Relaxed structures: Re3Ba on amorphous HfO2

The learned potential PET-MAD made the oxide and the electrode by melting and quenching. DFT then relaxed the atoms toward forces of 0.1 eV/Å.

A periodic stack of oxide and electrode (Ba11Hf42O84Re34), relaxed in r2SCAN:
171
Lattice="10.5 0 0 0 10.5 0 0 0 26.4819" pbc="T T T"
O 10.361 9.767 0.067
Hf 4.198 5.475 0.249
Hf 5.279 10.459 0.158
O 8.686 2.557 0.274
O 7.246 9.356 0.606
Hf 7.021 6.807 0.843
O 1.17 2.019 0.984
O 0.082 7.469 1.117
O 3.509 4.125 1.636
O 5.787 5.444 1.578
O 4.614 9.308 1.608
O 0.51 4.479 1.692
O 1.892 9.759 1.711
O 3.406 6.67 1.798
O 6.141 0.973 1.942
O 8.943 0.342 1.95
O 8.436 6.091 2.22
Hf 10.472 9.264 2.152
Hf 2.017 3.181 2.476
Hf 10.357 6.128 2.596
O 6.507 7.699 2.694
Hf 3.235 8.481 2.72
Hf 7.088 9.634 2.669
O 8.844 8.461 3.206
Hf 4.47 5.36 3.257
O 3.03 1.614 3.371
Hf 5.028 1.499 3.499
O 1.093 7.689 3.459
Hf 9.242 1.546 3.601
O 5.31 3.451 3.622
O 0.536 2.59 3.827
O 5.506 10.037 4.011
O 0.088 10.378 3.998
O 8.19 3.103 4.11
O 2.752 4.471 4.158
Hf 7.763 6.903 4.164
O 4.012 7.144 4.265
O 8.021 0.116 4.517
O 6.264 5.589 4.501
O 9.527 5.69 4.491
O 2.655 9.655 4.46
Hf 1.682 0.958 4.885
O 5.879 1.677 5.43
Hf 6.402 3.726 5.418
Hf 1.343 8.377 5.412
Hf 9.649 3.865 5.538
O 6.745 8.128 5.544
O 9.876 1.709 5.752
Hf 6.317 10.224 5.882
O 9.915 8.231 6.071
Hf 9.466 10.208 6.051
Hf 2.824 3.915 6.173
Hf 4.636 7.608 6.18
O 2.622 1.982 6.293
O 1.045 10.178 6.436
O 4.78 4.099 6.467
O 0.819 4.383 6.46
O 8.038 4.101 6.601
O 2.628 7.64 6.69
O 4.932 9.383 7.05
O 7.868 10.346 7.229
Ba 0.83 6.215 8.354
Ba 2.914 10.256 8.51
Ba 7.558 8.032 8.597
Ba 7.097 1.725 9.531
Ba 4.77 5.175 9.814
Ba 0.863 2.121 11.512
Re 9.973 6.139 11.521
Re 1.979 6.629 11.489
Re 4.336 0.728 11.595
Re 7.745 7.299 11.604
Re 0.076 8.632 11.712
Re 2.642 9.24 11.745
Re 5.587 8.801 11.816
Re 7.877 4.487 11.922
Re 8.327 9.917 11.854
Re 8.238 2.002 12.554
Re 5.294 3.082 12.668
Re 6.061 5.877 13.011
Re 6.228 0.493 13.126
Re 3.365 4.998 13.09
Re 3.865 7.516 13.085
Re 1.158 6.633 13.745
Re 9.446 4.893 13.795
Re 9.132 7.48 13.764
Re 3.376 0 13.941
Re 3.052 2.457 13.882
Re 1.02 9.232 13.943
Re 9.184 10.198 14.045
Re 6.791 8.524 14.108
Re 7.188 3.483 14.438
Re 9.507 2.283 14.702
Re 1.109 3.931 14.714
Re 5.044 1.923 15.099
Re 4.877 4.543 15.121
Re 7.413 5.971 15.12
Re 2.902 8.188 15.346
Re 7.45 0.876 15.428
Re 2.706 5.611 15.6
Re 5.179 7.192 15.574
Re 5.252 9.83 15.624
Ba 1.495 1.012 16.688
Ba 10.297 5.471 17.227
Ba 8.028 8.696 17.425
Ba 5.743 4.397 18.214
Ba 3.628 8.264 18.645
O 5.332 1.553 19.515
O 8.452 10.423 19.596
O 0.451 1.73 19.742
O 5.941 8.839 19.801
O 0.193 4.921 19.981
O 7.692 6.48 20.081
Hf 6.609 0.136 20.25
O 4.838 6.463 20.233
O 3.234 3.886 20.357
Hf 10.305 10.467 20.371
Hf 1.303 3.309 20.632
Hf 9.362 6.016 21.038
Hf 4.518 2.254 21.134
Hf 6.341 7.456 21.215
O 1.549 9.638 21.194
O 5.588 4.035 21.303
O 2.604 1.683 21.353
O 9.864 8.165 21.37
O 6.869 1.56 21.684
Hf 4.028 5.396 21.712
O 8.722 4.212 21.754
O 4.74 0.206 21.871
O 2.172 6.064 21.96
O 7.064 9.411 22.148
O 9.728 0.471 22.256
Hf 7.113 3.442 22.4
Hf 1.233 7.828 22.374
Hf 2.839 0.043 22.474
O 0.771 3.326 22.553
O 7.912 6.908 22.702
O 10.354 6.1 22.932
O 5.02 6.836 22.857
O 3.092 8.602 22.891
Hf 8.834 8.757 23.182
O 3.388 4.104 23.28
Hf 9.946 2.087 23.446
Hf 6.406 0.45 23.534
O 5.152 2.164 23.46
O 0.295 8.928 23.811
O 7.885 2.166 23.888
Hf 1.58 5.176 23.894
O 6.993 4.612 23.995
O 2.421 0.987 24.215
Hf 8.755 5.743 24.31
Hf 3.988 7.81 24.506
O 8.133 10.168 24.467
O 9.598 3.839 24.558
Hf 3.65 2.694 24.741
O 5.146 9.68 24.695
O 8.966 7.63 25.008
O 3.145 6.02 25.113
O 10.454 1.407 25.246
O 1.882 3.579 25.362
O 0.303 5.714 25.532
Hf 7.109 3.377 25.62
Hf 0.544 7.786 25.551
O 2.406 8.874 25.652
O 6.603 1.266 25.761
O 5.074 3.739 25.852
O 5.39 7.069 26.018
Hf 1.741 0.322 26.198
O 7.869 5.274 26.204
Hf 8.623 0.492 26.303
O 3.672 1.154 26.408
Hf 0.09 3.5 26.352

A periodic stack of oxide and electrode (Ba11Hf42O84Re34), relaxed in r2SCAN:
171
Lattice="10.5 0 0 0 10.5 0 0 0 25.785" pbc="T T T"
O 6.331 9.133 0.119
O 8.934 8.35 0.281
Hf 7.386 0.348 0.354
O 4.201 1.703 0.362
O 6.98 2.281 0.663
O 3.553 9.362 0.727
Hf 2.168 7.815 0.831
O 0.709 6.088 0.871
O 9.11 0.202 1.427
O 8.986 3.892 1.684
O 5.458 4.08 1.747
O 2.056 0.921 1.754
O 3.735 6.994 1.846
O 6.494 7.16 1.756
Hf 0.134 1.583 1.864
Hf 5.114 8.78 1.851
O 6.275 0.016 2.128
O 1.106 8.794 2.161
O 2.915 3.497 2.275
Hf 9.627 8.794 2.303
Hf 3.805 1.746 2.416
Hf 7.313 3.295 2.532
Hf 10.294 5.207 2.554
O 9.023 6.78 2.603
Hf 3.975 5.167 2.778
O 0.346 3.144 3.171
O 1.783 5.545 3.437
O 0.051 0.428 3.51
O 8.114 1.803 3.639
Hf 7.131 6.954 3.718
O 8.153 9.007 3.718
O 5.406 1.847 3.847
O 7.538 4.807 3.915
O 5.742 8.568 3.934
Hf 6.826 0.166 4.149
O 2.619 1.659 4.233
O 5.215 6.014 4.199
O 0.053 8.286 4.267
Hf 1.672 9.939 4.419
Hf 1.796 3.633 4.543
O 3.856 3.978 4.531
O 10.15 5.259 4.754
O 2.528 8.089 4.849
Hf 9.71 1.531 5.211
Hf 1.129 6.652 5.276
Hf 4.347 8.801 5.414
Hf 4.19 1.54 5.551
O 7.995 7.073 5.598
O 8.262 0.109 5.708
Hf 9.289 8.774 5.737
O 5.575 0.007 5.771
Hf 8.283 4.802 5.833
O 0.803 2.625 5.923
O 0.272 10.347 5.933
O 3.075 10.341 6.017
Hf 4.529 5.172 6.053
O 8.646 2.95 6.215
O 2.294 5.234 6.156
O 4.564 7.186 6.582
O 6.426 4.867 6.677
O 0.106 7.53 6.727
O 4.182 2.975 6.914
Ba 6.568 7.041 8.411
Ba 1.671 3.489 8.45
Ba 5.855 3.224 9.116
Ba 1.04 7.473 9.15
Ba 8.838 0.876 9.393
Ba 3.812 10.181 10.279
Re 8.566 8.062 10.825
Re 9.35 5.529 11.026
Re 4.281 5.46 11.13
Re 3.118 3.212 11.527
Re 6.932 5.381 11.631
Re 10.305 9.65 11.626
Re 1.282 1.222 11.921
Re 0.037 3.331 11.931
Re 5.888 7.587 11.895
Re 1.675 5.262 12.021
Re 6.287 1.118 12.255
Re 7.883 3.167 12.323
Re 3.371 7.357 12.614
Re 0.638 7.581 12.631
Re 7.636 9.488 12.73
Re 5.263 3.407 12.768
Re 9.159 1.045 12.889
Re 8.588 6.915 13.097
Re 3.679 1.278 13.321
Re 4.886 9.512 13.365
Re 2.094 9.533 13.696
Re 5.166 5.821 13.859
Re 1.789 3.185 13.989
Re 10.454 5.368 14.118
Re 7.541 4.89 14.233
Re 9.596 9.118 14.329
Re 0.708 0.955 14.432
Re 9.549 3.08 14.377
Re 2.622 5.627 14.53
Re 6.572 7.784 14.605
Re 3.958 3.479 14.999
Re 4.017 7.96 15.034
Re 1.316 7.606 15.203
Ba 6.647 1.179 15.58
Re 9.342 6.906 15.607
Ba 5.713 5.539 17.338
Ba 2.211 10.084 17.504
Ba 1.174 5.005 17.566
Ba 8.229 8.565 18.004
O 6.889 0.347 18.713
O 1.753 2.702 18.934
O 4.145 0.688 19.021
O 8.857 3.024 19.047
Hf 3.746 2.516 19.053
O 5.744 3.227 19.276
O 0.373 0.395 19.606
O 4.553 5.666 19.727
O 4.122 8.571 19.655
Hf 7.31 1.914 19.769
O 1.783 6.452 19.837
O 7.27 6.455 19.803
Hf 0.114 2.392 20.035
Hf 8.446 4.892 19.995
Hf 5.54 9.898 20.126
O 10.408 4.739 20.159
O 9.537 7.99 20.47
Hf 3.436 7.066 20.651
Hf 5.257 4.403 21.03
O 8.951 1.328 21.146
O 3.735 2.991 21.094
Hf 10.289 9.792 21.137
Hf 0.338 6.484 21.245
O 6.265 1.046 21.297
O 7.294 3.731 21.252
O 1.48 8.43 21.433
Hf 7.591 7.766 21.482
O 0.87 2.602 21.876
O 8.793 5.843 21.894
O 5.894 8.918 21.909
O 3.647 5.213 22.088
O 8.601 9.49 22.262
O 6.088 5.773 22.491
O 1.25 5.405 22.649
O 3.77 7.667 22.671
Hf 2.433 3.595 22.787
Hf 7.515 1.429 22.883
O 0.472 10.305 23.02
O 8.878 2.97 23.383
Hf 7.709 4.663 23.356
O 0.071 7.538 23.442
Hf 2.043 8.565 23.402
O 6.337 3.001 23.642
Hf 0.11 1.907 23.795
Hf 4.401 5.977 23.829
O 7.571 8.01 23.834
O 2.317 1.825 23.864
Hf 5.385 9.152 23.869
O 3.515 9.92 23.944
O 6.332 0.413 24.191
Hf 9.423 9.071 24.158
O 8.831 0.581 24.435
O 0.771 3.797 24.403
O 3.796 4.143 24.474
Hf 0.417 5.712 24.616
O 8.857 5.697 24.747
O 2.39 6.843 24.712
O 5.232 7.398 24.904
O 6.35 5.15 25.039
O 1.256 9.228 25.232
Hf 2.522 0.56 25.471
Hf 5.404 3.289 25.47
Hf 7.238 7.052 25.612
O 0.565 1.415 25.677

A periodic stack of oxide and electrode (Ba11Hf42O84Re34), relaxed in r2SCAN:
171
Lattice="10.5 0 0 0 10.5 0 0 0 25.1622" pbc="T T T"
Hf 2.738 9.947 0.032
Hf 8.239 6.297 0.097
O 0.982 0.586 0.195
O 6.302 1.179 0.282
Hf 1.652 3.983 0.579
O 2.083 6.096 0.829
O 2.843 2.328 0.957
O 7.258 7.757 0.976
Hf 6.229 9.602 0.979
O 8.334 2.441 1.106
O 9.827 5.987 1.25
O 4.332 10.403 1.332
Hf 9.836 0.798 1.398
O 7.365 5.076 1.387
O 0.145 3.093 1.475
Hf 0.783 7.631 1.512
O 4.767 6.17 1.665
O 5.17 2.93 1.774
O 2.333 8.92 1.769
O 10.099 9.298 1.88
O 7.638 10.498 2.125
Hf 9.019 4.144 2.277
Hf 6.686 1.771 2.375
O 2.62 4.271 2.455
Hf 6.62 6.804 2.748
O 5.54 8.618 2.687
Hf 3.492 2.515 2.993
Hf 3.74 9.456 3.167
O 2.592 0.739 3.408
O 9.862 0.93 3.445
Hf 3.722 5.678 3.449
O 7.88 2.825 3.65
O 0.319 7.393 3.63
O 7.774 5.262 3.742
O 8.197 7.831 3.65
O 5.37 0.979 3.757
O 10.255 4.654 3.839
O 2.992 7.56 3.757
Hf 9.673 9.297 3.953
O 4.655 3.855 4.248
O 5.429 6.416 4.37
Hf 9.231 6.391 4.727
O 2.228 2.838 4.769
O 1.018 9.508 4.976
Hf 8.941 1.676 5.137
O 2.492 5.349 5.115
O 3.745 9.887 5.202
Hf 2.054 0.748 5.434
Hf 7.084 4.211 5.381
Hf 1.725 7.518 5.403
Hf 0.707 4.076 5.546
O 8.663 10.275 5.493
Hf 5.464 0.374 5.77
O 0.285 1.882 5.97
O 6.911 2.01 5.961
O 8.989 3.738 5.998
O 0.264 6.16 6.139
O 7.629 6.218 6.08
O 6.198 9.012 6.052
O 3.907 1.726 6.247
Hf 3.652 3.779 6.169
Hf 5.563 7.161 6.377
O 3.521 7.468 6.409
O 5.483 4.782 6.536
O 1.845 3.991 7.316
Ba 8.545 8.473 7.468
Re 3.407 8.964 7.822
Re 3.426 1.151 8.381
Re 5.35 5.002 8.571
Ba 7.411 1.741 8.699
Ba 0.178 2.53 8.689
Re 3.187 3.848 8.964
Re 1.53 10.028 9.098
Re 5.445 7.307 9.367
Re 5.045 10.181 9.458
Ba 0.678 6.249 9.639
Re 3.175 8.427 10.202
Re 4.945 2.652 10.326
Re 9.8 9.587 10.402
Re 6.684 4.589 10.579
Re 7.139 9.196 10.695
Re 3.027 0.63 10.912
Re 4.093 5.644 10.859
Re 2.492 3.18 11.339
Re 0.429 1.177 11.55
Re 6.739 6.891 11.663
Re 8.322 0.604 11.884
Re 5.692 0.678 11.862
Re 8.393 2.991 11.853
Re 1.28 9.183 11.856
Re 4.863 8.698 11.965
Re 8.95 5.497 12.121
Re 9.162 7.944 12.122
Re 0.296 3.575 12.457
Re 2.649 7.111 12.483
Re 5.191 3.486 12.743
Re 2.871 4.595 13.361
Re 4.85 6.301 13.412
Re 0.469 6.466 13.392
Re 6.986 4.994 13.554
Re 6.955 1.995 13.748
Ba 2.971 1.279 14.199
Ba 10.034 0.049 14.392
Re 8.782 3.611 14.467
Ba 6.69 8.951 14.549
Re 0.748 4.363 14.714
Ba 2.562 7.138 16.129
Ba 5.24 3.951 16.206
Ba 9.015 6.3 16.549
Ba 8.926 2.176 17.311
O 0.756 6.403 18.459
O 4.117 4.138 18.559
O 3.637 7.52 18.628
O 0.729 9.703 18.7
O 0.999 2.695 18.77
O 9.208 4.48 18.909
O 6.421 6.068 18.899
O 6.61 2.692 19.117
O 8.883 7.963 19.321
O 5.921 9.281 19.307
Hf 0.739 4.556 19.414
Hf 4.226 5.881 19.63
Hf 0.378 7.954 19.634
Hf 0.695 0.937 19.67
Hf 7.416 4.501 19.747
O 3.336 0.718 19.769
O 9.201 1.092 19.835
Hf 4.481 2.629 19.907
Hf 3.965 9.14 19.894
Hf 7.027 7.79 19.971
O 2.481 5.274 20.459
Hf 7.421 1.479 20.801
O 2.066 8.563 20.78
O 5.393 4.476 20.888
O 5.011 7.314 20.941
O 5.443 1.463 21.211
O 7.808 5.82 21.322
O 0.328 4.249 21.351
O 1.229 1.161 21.52
O 3.291 2.964 21.526
O 7.754 3.29 21.48
O 0.112 6.979 21.508
O 7.176 8.559 21.827
O 4.318 9.632 21.837
Hf 3.269 0.946 22.134
Hf 2.218 4.511 22.486
Hf 9.674 5.456 22.536
O 10.227 9.592 22.476
O 7.775 0.709 22.591
Hf 6.438 4.753 22.639
Hf 1.375 8.134 22.736
Hf 5.324 8.251 22.86
O 2.722 6.513 23.023
O 2.148 10.008 23.184
Hf 8.425 9.262 23.271
Hf 0.374 0.922 23.398
O 9.704 2.466 23.636
O 5.624 6.29 23.656
O 9.054 7.313 23.672
O 6.091 3.144 23.762
O 8.165 4.801 23.814
O 0.67 4.923 23.835
O 4.024 0.846 24.026
Hf 7.862 2.04 24.207
O 6.537 9.201 24.161
O 3.533 4.329 24.38
O 4.055 8.329 24.571
O 8.924 0.191 24.762
O 1.14 8.309 24.762
Hf 4.579 2.438 25.037
Hf 3.817 6.329 25.009

A periodic stack of oxide and electrode (Ba11Hf42O84Re34), relaxed in r2SCAN:
171
Lattice="10.5 0 0 0 10.5 0 0 0 25.6082" pbc="T T T"
O 9.441 0.09 0.091
Hf 5.688 4.111 0.136
O 8.739 8.156 0.149
O 0.673 3.976 0.19
O 4.649 10.415 0.234
Hf 3.267 1.432 0.303
Hf 3.782 7.035 0.681
O 1.323 0.934 0.774
O 8.949 2.726 1.039
Hf 7.594 6.69 0.968
O 7.163 10.103 1.189
O 2.046 6.148 1.278
O 5.69 7.648 1.313
O 9.509 5.896 1.434
O 4.466 5.258 1.486
O 0.705 8.994 1.456
O 5.831 2.578 1.588
O 3.167 2.861 1.73
O 3.339 8.566 1.848
Hf 7.562 1.537 1.94
O 7.032 4.956 1.927
Hf 9.239 9.211 1.939
Hf 5.242 9.591 2.046
O 3.544 0.491 2.501
Hf 2.6 4.564 2.577
Hf 9.233 4.286 2.694
O 7.966 7.834 2.734
O 0.637 3.571 2.809
Hf 1.956 9.769 2.916
O 8.95 0.33 3.048
O 6.076 0.709 3.338
O 8.101 2.742 3.445
Hf 5.536 5.075 3.416
Hf 4.433 2.269 3.462
O 10.377 8.747 3.784
O 3.637 5.899 4.011
O 5.267 8.806 3.965
O 1.066 0.676 4.228
O 8.426 5.43 4.243
O 2.697 3.378 4.433
O 0.844 5.779 4.436
Hf 0.701 2.695 4.602
O 5.884 3.475 4.567
O 2.512 8.769 4.588
Hf 7.736 7.357 4.652
O 5.997 6.492 5.041
Hf 9.605 10.3 4.989
O 4.258 1.116 5.209
Hf 4.174 7.563 5.325
O 7.79 9.367 5.268
Hf 5.83 10.372 5.252
Hf 7.769 2.848 5.409
Hf 0.866 7.67 5.36
O 9.569 1.67 5.696
Hf 2.468 5.224 5.752
Hf 9.845 5.126 5.894
O 9.235 7.13 5.982
O 6.883 1.306 6.293
O 0.95 3.737 6.381
O 0.273 9.395 6.432
O 4.722 9.151 6.58
Ba 2.476 0.238 6.672
O 8.361 4.118 6.866
O 3.89 6.072 6.873
O 0.916 6.245 6.962
Ba 5.592 1.249 8.672
Ba 6.803 5.18 8.732
Ba 9.78 8.094 8.674
Ba 9.757 2.266 8.884
Ba 2.075 5.01 9.054
Ba 4.459 7.965 9.147
Re 7.355 2.424 10.793
Re 2.03 7.947 11.365
Re 5.399 3.777 11.693
Re 8.45 4.907 11.747
Re 3.371 10.25 11.737
Re 8.117 0.033 11.776
Re 3.08 2.447 11.757
Re 0.154 6.173 11.828
Re 6.014 8.937 11.825
Re 5.525 1.033 11.923
Re 3.121 5.325 11.941
Re 8.21 7.532 11.887
Re 10.367 9.007 11.873
Re 0.776 3.575 11.952
Re 5.925 6.187 11.996
Re 0.773 0.987 12.094
Re 8.84 2.423 12.802
Re 4.076 7.745 12.93
Re 1.759 9.172 13.688
Re 7.038 3.902 13.801
Re 1.746 6.559 13.828
Re 2.637 1.134 13.926
Re 10.006 4.87 13.9
Re 7.024 1.131 14.044
Re 4.831 2.539 14.004
Re 2.36 3.942 13.961
Re 4.623 5.258 14.033
Re 9.922 7.736 14.044
Re 7.433 9.02 13.995
Re 4.836 10.073 13.986
Re 9.601 10.432 13.978
Re 7.573 6.314 14.098
Re 0.378 2.181 14.291
Re 5.513 7.68 14.97
Ba 2.582 8.768 16.782
Ba 10.057 3.944 17.125
Ba 7.372 9.737 17.249
Ba 5.642 4.401 17.319
O 8.875 1.538 18.217
O 0.407 9.267 18.721
O 3.566 4.108 19.195
O 7.911 4.198 19.157
Hf 10.428 0.668 19.284
O 0.525 5.615 19.309
O 5.78 2.187 19.422
O 3.211 7.661 19.462
O 6.019 9.143 19.528
O 5.773 5.871 19.711
Hf 7.769 2.308 19.754
Hf 0.155 7.531 19.791
O 8.657 7.522 19.913
O 3.438 0.455 20.064
Hf 3.938 2.447 20.218
Hf 3.842 5.889 20.168
O 8.571 0.145 20.319
Hf 4.204 9.198 20.494
O 9.814 2.417 20.601
Hf 7.613 5.755 20.556
Hf 0.658 4.048 20.671
Hf 7.364 9.07 21.041
O 0.613 0.321 21.168
O 9.37 4.838 21.495
O 2.329 5.246 21.54
O 2.079 2.674 21.603
O 0.79 7.619 21.577
O 7.484 2.078 21.852
O 4.588 3.409 21.888
O 4.258 6.887 21.918
O 7.142 7.299 21.915
O 5.602 9.489 21.97
Hf 9.416 1.018 22.199
O 2.97 9.212 22.248
O 6.818 4.957 22.297
Hf 2.131 0.712 22.542
O 4.17 1.016 22.758
Hf 2.26 7.156 22.836
O 8.436 9.831 22.808
Hf 5.869 2.2 23.121
Hf 3.033 3.891 23.308
Hf 8.48 4.329 23.311
Hf 5.78 6.586 23.329
O 0.344 0.454 23.624
O 9.585 2.622 23.559
Hf 4.62 9.697 23.834
O 1.92 5.452 23.991
O 6.369 0.532 24.097
O 2.056 2.325 24.212
O 4.533 5.104 24.192
O 9.405 5.678 24.272
O 6.303 8.375 24.266
O 7.015 3.267 24.424
O 3.882 7.718 24.365
O 1.08 7.803 24.479
O 2.639 10.286 24.483
O 4.469 2.731 24.747
Hf 7.734 9.692 24.718
O 6.77 5.791 24.995
Hf 0.827 9.676 25.15
Hf 0.017 2.215 25.381
Hf 0.46 5.903 25.488

A periodic stack of oxide and electrode (Ba11Hf42O84Re34), relaxed in r2SCAN:
171
Lattice="10.5 0 0 0 10.5 0 0 0 25.9543" pbc="T T T"
Hf 1.583 4.332 0.094
Hf 0.776 0.887 0.252
Hf 9.886 8.111 0.579
O 9.261 1.579 0.694
O 7.423 4.721 0.675
Hf 7.374 0.623 0.807
O 5.171 1.29 0.832
O 10.074 4.168 1.114
O 0.747 9.566 1.096
O 0.941 7.108 1.436
O 8.563 9.425 1.417
O 3.54 8.954 1.64
O 6.282 6.757 1.757
O 6.155 9.603 1.798
O 5.105 3.967 1.902
O 1.89 4.804 1.931
O 0.951 1.809 2.058
O 9.065 6.909 2.071
O 7.299 2.195 2.233
Hf 9.444 2.585 2.58
Hf 6.826 4.891 2.655
Hf 1.799 8.559 2.651
Hf 0.179 5.537 2.812
Hf 7.568 8.145 2.809
Hf 5.108 2.174 2.926
O 3.528 0.737 2.994
O 8.732 4.383 3.32
Hf 4.787 9.664 3.284
O 1.025 10.141 3.749
Hf 1.868 1.706 3.853
O 0.557 3.399 3.956
O 0.975 7.142 3.959
O 8.976 1.361 4.097
O 7.277 6.308 4.07
O 5.904 0.764 4.183
O 3.605 2.829 4.189
O 3.35 8.524 4.172
O 6.233 3.513 4.285
O 8.667 8.916 4.344
O 6.054 8.497 4.379
O 4.505 5.629 4.823
Hf 10.005 10.343 5.062
Hf 7.257 1.881 5.357
Hf 8.307 5.321 5.424
Hf 4.192 7.366 5.608
O 0.815 1.446 5.672
Hf 4.465 3.887 5.717
Hf 0.491 7.078 5.922
O 8.693 3.363 6.048
Hf 0.485 3.642 6.056
Hf 7.37 8.688 6.104
O 7.983 0.143 6.265
O 2.483 3.824 6.309
O 8.634 7.058 6.388
O 2.435 7.137 6.496
O 0.074 9.003 6.455
O 5.754 2.39 6.635
O 5.469 8.37 6.863
O 0.233 5.405 7.11
Ba 4.468 0.521 8.501
Ba 0.534 0.231 8.642
Ba 2.469 5.207 8.611
Ba 7.281 3.362 8.795
Ba 9.329 6.504 9.185
Ba 5.325 7.122 9.369
Re 0.338 3.113 10.496
Ba 7.493 9.954 10.549
Re 2.834 2.614 10.65
Re 2.148 8.021 11.207
Re 2.248 0.413 11.718
Re 4.892 1.477 11.879
Re 4.611 4.095 11.939
Re 1.746 5.133 11.914
Re 6.911 5.272 11.903
Re 9.654 1.538 12.021
Re 4.362 9.336 11.97
Re 10.431 9.56 12.045
Re 7.168 2.623 12.112
Re 9.457 4.49 12.115
Re 10.454 6.914 12.151
Re 3.821 6.561 12.472
Re 1.455 2.606 12.822
Re 6.333 7.801 12.892
Re 2.205 8.666 13.575
Re 8.496 9.207 13.587
Re 8.377 6.475 13.744
Re 5.899 10.365 13.816
Re 0.615 0.254 14.078
Re 3.367 0.507 14.075
Re 7.996 1.26 14.068
Re 5.262 2.68 14.085
Re 3.175 4.261 14.121
Re 5.619 5.541 14.149
Re 7.696 3.982 14.217
Re 0.485 5.067 14.167
Re 0.018 7.785 14.48
Re 4.59 8.309 14.59
Re 9.957 2.77 14.695
Re 2.706 6.569 14.877
Re 1.913 2.296 15.213
Ba 9.168 5.415 16.982
Ba 2.318 9.365 17.057
Ba 8.507 0.773 17.432
Ba 4.628 5.33 17.416
O 7.117 5.437 18.701
O 10.475 5.353 19.199
O 8.84 3.093 19.389
O 10.342 10.161 19.364
O 6.457 1.642 19.528
O 2.112 7.688 19.489
O 5.102 7.219 19.63
O 4.865 3.874 19.743
Hf 7.077 6.981 19.922
O 7.153 9.327 19.903
Hf 6.946 3.592 19.992
O 9.12 7.653 20.003
Hf 0.147 3.568 20.061
O 3.43 10.027 20.056
O 1.716 2.19 20.173
Hf 0.495 6.901 20.308
Hf 1.355 0.18 20.55
Hf 5.556 0.292 20.653
Hf 3.699 8.088 20.672
O 1.861 4.899 20.845
Hf 8.911 9.565 20.931
Hf 3.433 3.46 20.995
O 7.031 5.536 21.268
O 10.021 0.783 21.596
O 0.576 8.887 21.599
O 4.341 1.671 21.659
O 5.127 9.058 21.859
O 6.904 3.132 21.973
O 10.377 3.613 22.014
O 7.089 0.205 22.119
O 10.484 6.318 22.169
O 4.082 4.907 22.353
O 2.778 7.442 22.413
O 2.032 0.41 22.63
O 8.219 8.281 22.562
O 2.182 3.015 22.911
Hf 6.018 4.816 22.902
Hf 1.35 4.929 22.864
Hf 0.269 1.853 23.134
O 5.82 6.919 23.259
Hf 6.429 9.016 23.442
Hf 1.336 9.106 23.534
Hf 6.982 1.679 23.562
Hf 9.142 6.652 23.641
Hf 3.523 1.632 23.72
O 8.878 2.313 23.789
O 5.253 2.879 23.861
O 4.959 0.172 24.046
O 7.725 5.141 24.139
Hf 3.858 6.901 24.067
O 0.17 0.069 24.388
O 10.299 5.044 24.516
O 0.083 7.843 24.518
O 2.355 5.618 24.581
O 2.931 8.589 24.732
O 7.325 10.416 24.81
O 0.587 2.688 25.136
O 5.081 5.286 25.056
O 5.374 8.2 25.247
O 8.217 7.503 25.291
O 2.689 0.598 25.425
Hf 8.918 3.646 25.413
O 7.079 2.472 25.495
O 3.235 3.147 25.601
Hf 6.605 6.446 25.78
Hf 5.197 3.352 25.942
Hf 4.249 9.861 25.929
